Relaxed surfaces of AgAl8 (I4/mmm)

Miller indices refer to the conventional cell with roughly a = 8.6 Å, c = 4.0 Å. A slab's termination, or an adsorbate's site, needn't be the most stable one. Unless it was free, the lattice is the bulk crystal's, which may come from another functional.

A (301) slab (4 Ag and 32 Al atoms), relaxed in RPBE:
36
Lattice="8.7004 0 0 4.3502 7.4689 0 0 0 21.4821" pbc="T T F"
Ag 4.35 4.122 7.129
Al 8.7 1.643 7.232
Al 5.787 6.635 7.233
Al 8.7 6.615 7.244
Al 11.614 6.635 7.233
Al 2.901 1.633 7.262
Al 5.799 1.633 7.262
Al 7.243 4.134 7.257
Al 10.158 4.134 7.257
Al 1.457 2.473 9.573
Al 4.35 2.476 9.612
Al 7.244 2.473 9.573
Al 2.901 4.969 9.594
Al 5.8 4.969 9.594
Al 8.7 4.971 9.555
Ag 4.35 7.439 9.644
Al 7.25 7.442 9.58
Al 10.151 7.442 9.58
Ag 8.7 3.32 11.838
Al 1.457 0.817 11.909
Al 4.35 0.814 11.87
Al 7.244 0.817 11.909
Al 2.9 3.317 11.902
Al 5.8 3.317 11.902
Al 4.35 5.788 11.927
Al 7.251 5.79 11.888
Al 10.15 5.79 11.888
Al 2.901 1.657 14.22
Al 5.799 1.657 14.22
Al 4.35 4.144 14.238
Al 7.264 4.124 14.249
Al 10.137 4.124 14.249
Al 5.808 6.625 14.226
Al 11.593 6.625 14.226
Al 8.7 1.647 14.25
Ag 8.7 6.637 14.353

A (301) slab with O added as an adsorbate (4 Ag, 32 Al and 1 O atoms), relaxed in RPBE with the first 18 atoms held:
37
Lattice="4.3502 7.4689 0 -4.3502 7.4689 0 0 0 21.4821" pbc="T T F"
Ag 0 11.591 5.879
Al 0 1.643 5.982
Al -1.458 4.134 6.007
Al 1.458 4.134 6.007
Al -2.914 6.635 5.983
Al 0 6.615 5.994
Al 2.914 6.635 5.983
Al -1.449 9.102 6.012
Al 1.449 9.102 6.012
Al 0 4.971 8.305
Al -1.45 7.442 8.33
Al 1.45 7.442 8.33
Al -2.893 9.942 8.323
Al 2.893 9.942 8.323
Al -1.45 12.438 8.344
Al 1.45 12.438 8.344
Al 0 9.945 8.362
Ag 0 14.908 8.394
Ag 0 3.286 10.585
Al -1.452 5.794 10.673
Al 1.452 5.794 10.673
Al -2.873 8.299 10.695
Al 0 8.262 10.725
Al 2.873 8.299 10.695
Al -1.446 10.786 10.709
Al 1.446 10.786 10.709
Al 0 13.237 10.719
Al 0 1.653 13.028
Al -1.41 4.134 12.975
Al 1.41 4.134 12.975
Ag 0 6.593 13.102
Al -2.899 6.654 13.053
Al 2.899 6.654 13.053
Al -1.484 9.113 13.096
Al 1.484 9.113 13.096
Al 0 11.665 13.124
O 0 9.949 13.882

A (301) slab with O added as an adsorbate (4 Ag, 32 Al and 1 O atoms), relaxed in RPBE with the first 18 atoms held:
37
Lattice="4.3502 7.4689 0 -4.3502 7.4689 0 0 0 21.4821" pbc="T T F"
Ag 0 11.591 5.879
Al 0 1.643 5.982
Al -1.458 4.134 6.007
Al 1.458 4.134 6.007
Al -2.914 6.635 5.983
Al 0 6.615 5.994
Al 2.914 6.635 5.983
Al -1.449 9.102 6.012
Al 1.449 9.102 6.012
Al 0 4.971 8.305
Al -1.45 7.442 8.33
Al 1.45 7.442 8.33
Al -2.893 9.942 8.323
Al 2.893 9.942 8.323
Al -1.45 12.438 8.344
Al 1.45 12.438 8.344
Al 0 9.945 8.362
Ag 0 14.908 8.394
Ag 0 3.323 10.62
Al 0 13.251 10.607
Al -1.464 5.796 10.7
Al 1.464 5.796 10.7
Al -2.901 8.269 10.691
Al 0 8.264 10.693
Al 2.901 8.269 10.691
Al -1.447 10.81 10.684
Al 1.447 10.81 10.684
Al 0 1.683 13.006
Al -1.408 4.08 13
Al 1.408 4.08 13
Al -2.852 6.679 13.047
Al 2.852 6.679 13.047
Al -1.438 9.119 13.045
Al 1.438 9.119 13.045
Al 0 11.532 13.047
Ag 0 6.596 13.27
O 0 13.263 13.782
